Relaxed crystal structures

Ho4PtGa12 (Im-3m), relaxed in r2SCAN:
{"group": "Im-3m", "cell": {"a": 8.525}, "sites": [["Ho", "8c", 0.25, 0.25, 0.25], ["Pt", "2a", 0, 0, 0], ["Ga", "12d", 0.25, 0, 0.5], ["Ga", "12e", 0.2976, 0, 0]]}
